Relaxed surfaces of LiO7Na3P2 (C2221)

Miller indices refer to the conventional cell with roughly a = 9.1 Å, b = 5.4 Å, c = 12.2 Å. A slab's termination, or an adsorbate's site, needn't be the most stable one. Unless it was free, the lattice is the bulk crystal's, which may come from another functional.

A (001) slab (4 Li, 12 Na, 28 O and 8 P atoms), relaxed in r2SCAN+rVV10 with the first 18 atoms held:
52
Lattice="5.4547 0 0 0 9.0269 0 0 0 26.9275" pbc="T T F"
P 1.953 1.523 11.678
P 4.68 6.036 11.678
O 0.796 0.568 11.934
O 3.523 5.081 11.934
Na 4.757 2.956 12.009
Na 2.029 7.469 12.009
O 2.97 1.589 12.799
O 0.243 6.103 12.799
Na 4.605 0 13.464
Na 1.878 4.513 13.464
O 0.243 2.924 14.128
O 2.97 7.437 14.128
Na 2.029 1.558 14.919
Na 4.757 6.071 14.919
O 3.523 3.946 14.993
O 0.796 8.459 14.993
P 4.68 2.991 15.249
P 1.953 7.504 15.249
Na 0.808 8.737 7.754
O 5.391 6.392 8.008
O 2.238 1.476 8.15
O 4.453 0.367 8.801
Na 0.694 3.11 8.867
O 1.966 5.162 8.977
Na 3.493 7.147 8.988
P 3.382 1.407 9.138
P 0.825 6.135 9.195
O 3.984 2.747 9.547
O 1.314 7.467 9.781
Li 2.835 4.134 10.326
O 5.381 5.39 10.351
O 2.758 0.776 10.493
Li 5.368 8.722 10.474
O 1.506 2.889 11.167
O 4.209 7.419 11.246
O 1.482 6.121 15.681
O 4.234 1.624 15.76
O 0.031 3.737 16.434
Li 2.64 4.819 16.454
Li 0.107 0.379 16.601
O 2.653 8.15 16.576
O 4.041 6.074 17.147
O 1.257 1.766 17.38
P 3.552 7.405 17.732
P 0.655 3.107 17.789
Na 0.766 6.393 17.939
O 4.694 8.378 17.951
Na 3.421 1.403 18.06
O 1.725 4.146 18.126
O 4.965 3.037 18.778
O 2.664 7.148 18.92
Na 3.536 4.803 19.173

A (101) slab (6 Li, 18 Na, 42 O and 12 P atoms), relaxed in r2SCAN+rVV10 with the first 32 atoms held:
78
Lattice="5.4547 0 0 0 15.1022 0 0 0 26.5549" pbc="T T F"
Na 3.425 1.649 11.159
Li 0 14.763 11.196
O 2.97 11.716 11.33
O 0.243 9.853 11.606
Li 2.727 6.806 11.741
Na 0.698 4.818 11.778
O 3.523 8.548 11.908
P 1.953 12.654 11.947
O 2.727 14.072 12.123
O 3.969 5.427 12.313
O 2.484 3.367 12.4
O 4.659 0.319 12.818
Na 4.757 11.533 12.898
P 3.502 4.226 13.124
O 1.485 6.651 13.226
Na 0.85 1.884 13.277
Na 1.878 9.435 13.277
O 1.485 12.22 13.329
P 3.502 14.645 13.431
O 4.659 3.45 13.737
Na 4.757 7.338 13.657
O 2.484 0.402 14.155
O 3.969 13.444 14.242
O 2.727 4.799 14.432
P 1.953 6.216 14.608
O 3.523 10.322 14.647
Li 2.727 12.065 14.814
Na 0.698 14.053 14.777
O 0.243 9.018 14.949
O 2.97 7.155 15.224
Na 3.425 2.12 15.396
Li 0 4.108 15.359
O 3.505 0.376 7.502
Li 2.262 1.703 7.596
O 0.018 13.891 8.062
Na 3.598 7.754 8.216
O 0.257 1.285 8.413
P 4.645 15.1 8.42
O 5.159 6.166 8.705
O 1.418 8.081 8.714
O 2.036 2.801 9.126
Na 1.959 14.358 9.262
P 0.788 6.913 9.449
O 4.193 9.478 9.625
P 0.813 2.13 9.735
Na 3.568 4.559 9.669
Na 4.678 12.084 9.69
O 4.131 14.977 9.859
O 1.846 6.051 10.143
Na 2.02 9.836 10.169
O 5.187 3.038 10.271
O 1.211 1.042 10.732
O 5.442 7.541 10.752
P 4.672 8.937 10.966
O 0.806 13.002 11.006
O 0.806 5.869 15.549
P 4.672 9.934 15.589
O 1.211 2.726 15.823
O 5.442 11.33 15.803
O 5.187 0.731 16.284
Na 2.02 9.035 16.386
O 1.846 12.819 16.412
O 4.131 3.894 16.696
P 0.813 1.639 16.82
Na 4.678 6.787 16.865
O 4.193 9.393 16.93
Na 3.568 14.312 16.886
P 0.788 11.958 17.106
Na 1.959 4.513 17.293
O 2.036 0.968 17.429
O 1.418 10.79 17.841
O 5.159 12.705 17.85
O 0.257 2.483 18.142
P 4.645 3.771 18.135
Na 3.598 11.117 18.338
O 0.018 4.98 18.493
Li 2.262 2.065 18.959
O 3.505 3.392 19.053

A (110) slab (6 Li, 18 Na, 42 O and 12 P atoms), relaxed in r2SCAN+rVV10 with the first 40 atoms held:
78
Lattice="5.2735 0 0 0 12.1075 0 0 0 30.28" pbc="T T F"
O 0.443 10.61 11.831
P 3.329 7.295 11.922
Na 3.259 10.536 11.875
Na 5.203 3.027 12.079
O 4.745 7.551 12.418
O 3.611 0.763 12.582
Li 0.66 6.054 12.63
Li 0.078 0 12.982
O 2.4 6.817 13.029
O 1.266 1.497 13.193
Na 0.808 9.081 13.533
P 2.682 1.241 13.69
Na 2.751 4.482 13.737
O 0.294 4.557 13.781
O 3.014 9.745 14.11
O 3.265 2.362 14.526
O 2.478 0 14.718
O 4.895 11.344 14.708
Na 3.473 7.626 14.932
P 3.483 10.866 15.015
Na 0.085 1.572 15.348
P 0.075 4.812 15.265
O 3.936 5.29 15.572
O 1.08 6.054 15.562
O 0.293 8.416 15.754
O 0.544 3.691 16.17
Na 0.807 10.536 16.543
O 3.264 10.61 16.499
P 0.876 7.295 16.59
Na 2.75 3.027 16.747
O 2.292 7.551 17.087
O 1.158 0.763 17.251
Li 3.481 6.054 17.298
Li 2.899 0 17.65
O 5.221 6.817 17.698
O 4.087 1.497 17.862
Na 3.629 9.081 18.201
P 0.229 1.241 18.358
Na 0.299 4.482 18.405
O 3.115 4.557 18.449
O 0.83 0.823 7.896
Na 2.08 2.76 7.936
Li 2.445 12.002 8.38
O 3.675 1.388 8.477
P 5.111 1.244 8.96
O 2.67 4.576 9.07
Na 4.958 4.638 9.294
O 0.257 9.862 9.397
O 0.345 2.512 9.673
O 5 0.133 10.114
O 2.099 11.473 10.127
P 0.693 10.925 10.348
Na 0.645 7.945 10.397
P 2.457 4.868 10.547
Na 2.519 1.541 10.734
O 1.07 5.425 10.845
O 3.531 6.052 10.858
O 2.74 8.422 11.124
O 2.872 3.729 11.468
O 0.686 9.783 18.812
O 0.818 2.368 19.156
O 2.488 11.479 19.435
O 0.027 12.106 19.422
Na 1.04 7.595 19.546
P 1.101 10.922 19.733
Na 2.913 1.892 19.883
P 2.865 4.871 19.932
O 1.459 5.419 20.153
O 3.832 6.187 20.166
O 3.213 8.566 20.607
O 3.301 3.808 20.883
Na 3.873 10.691 20.986
O 0.889 10.63 21.21
P 3.72 7.298 21.32
O 5.157 7.441 21.803
Li 1.113 5.949 21.9
Na 1.478 8.813 22.344
O 2.728 6.877 22.384

A (001) slab (8 Li, 24 Na, 56 O and 16 P atoms), relaxed in r2SCAN+rVV10 with the first 58 atoms held:
104
Lattice="5.4547 0 0 0 9.0269 0 0 0 39.035" pbc="T T F"
O 2.97 1.589 12.799
O 0.243 6.103 12.799
Na 4.605 0 13.464
Na 1.878 4.513 13.464
O 0.243 2.924 14.128
O 2.97 7.437 14.128
Na 2.029 1.558 14.919
Na 4.757 6.071 14.919
O 3.523 3.946 14.993
O 0.796 8.459 14.993
P 4.68 2.991 15.249
P 1.953 7.504 15.249
O 4.213 1.623 15.727
O 1.485 6.136 15.727
Li 0 0.34 16.491
O 0 3.697 16.491
Li 2.727 4.854 16.491
O 2.727 8.21 16.491
O 1.242 1.623 17.254
O 3.969 6.136 17.254
P 0.774 2.991 17.732
P 3.502 7.504 17.732
O 1.931 3.946 17.988
O 4.659 8.459 17.988
Na 3.425 1.558 18.062
Na 0.698 6.071 18.062
O 5.212 2.924 18.853
O 2.484 7.437 18.853
Na 0.85 0 19.517
Na 3.577 4.513 19.517
O 2.484 1.589 20.182
O 5.212 6.103 20.182
O 4.659 0.568 21.047
Na 0.698 2.956 20.973
O 1.931 5.081 21.047
Na 3.425 7.469 20.973
P 3.502 1.523 21.303
P 0.774 6.036 21.303
O 3.969 2.89 21.781
O 1.242 7.404 21.781
O 2.727 0.817 22.544
Li 2.727 4.173 22.544
O 0 5.33 22.544
Li 0 8.687 22.544
O 1.485 2.89 23.308
O 4.213 7.404 23.308
P 1.953 1.523 23.786
P 4.68 6.036 23.786
O 0.796 0.568 24.042
O 3.523 5.081 24.042
Na 4.757 2.956 24.116
Na 2.029 7.469 24.116
O 2.97 1.589 24.907
O 0.243 6.103 24.907
Na 4.605 0 25.571
Na 1.878 4.513 25.571
O 0.243 2.924 26.236
O 2.97 7.437 26.236
Na 0.796 8.769 7.756
O 5.419 6.446 7.999
O 2.222 1.51 8.15
O 4.419 0.358 8.8
Na 0.7 3.168 8.875
O 1.981 5.216 8.989
Na 3.499 7.154 8.998
P 3.368 1.418 9.132
P 0.834 6.185 9.202
O 3.997 2.747 9.541
O 1.309 7.514 9.803
Li 2.863 4.159 10.313
O 5.372 5.44 10.333
O 2.731 0.796 10.492
Li 5.346 8.752 10.481
O 1.548 2.946 11.168
O 4.189 7.44 11.283
P 1.954 1.566 11.674
P 4.672 6.052 11.684
O 0.736 0.679 11.93
O 3.553 5.049 11.907
Na 4.773 2.904 11.994
Na 2.005 7.566 12.049
Na 2.046 1.61 27.041
Na 4.732 5.975 26.986
O 3.463 3.834 27.105
O 0.825 8.492 27.128
P 4.681 2.948 27.361
P 1.945 7.489 27.351
O 1.462 6.101 27.752
O 4.275 1.568 27.867
O 0.003 3.717 28.543
Li 2.619 4.788 28.554
Li 0.136 0.354 28.722
O 2.645 8.101 28.702
O 4.036 6.027 29.232
O 1.269 1.767 29.494
P 3.561 7.355 29.833
P 0.641 3.096 29.903
Na 0.772 6.387 30.037
O 4.709 8.325 30.046
Na 3.428 1.346 30.16
O 1.691 4.155 30.235
O 4.949 3.004 30.885
O 2.692 7.094 31.036
Na 3.524 4.772 31.279
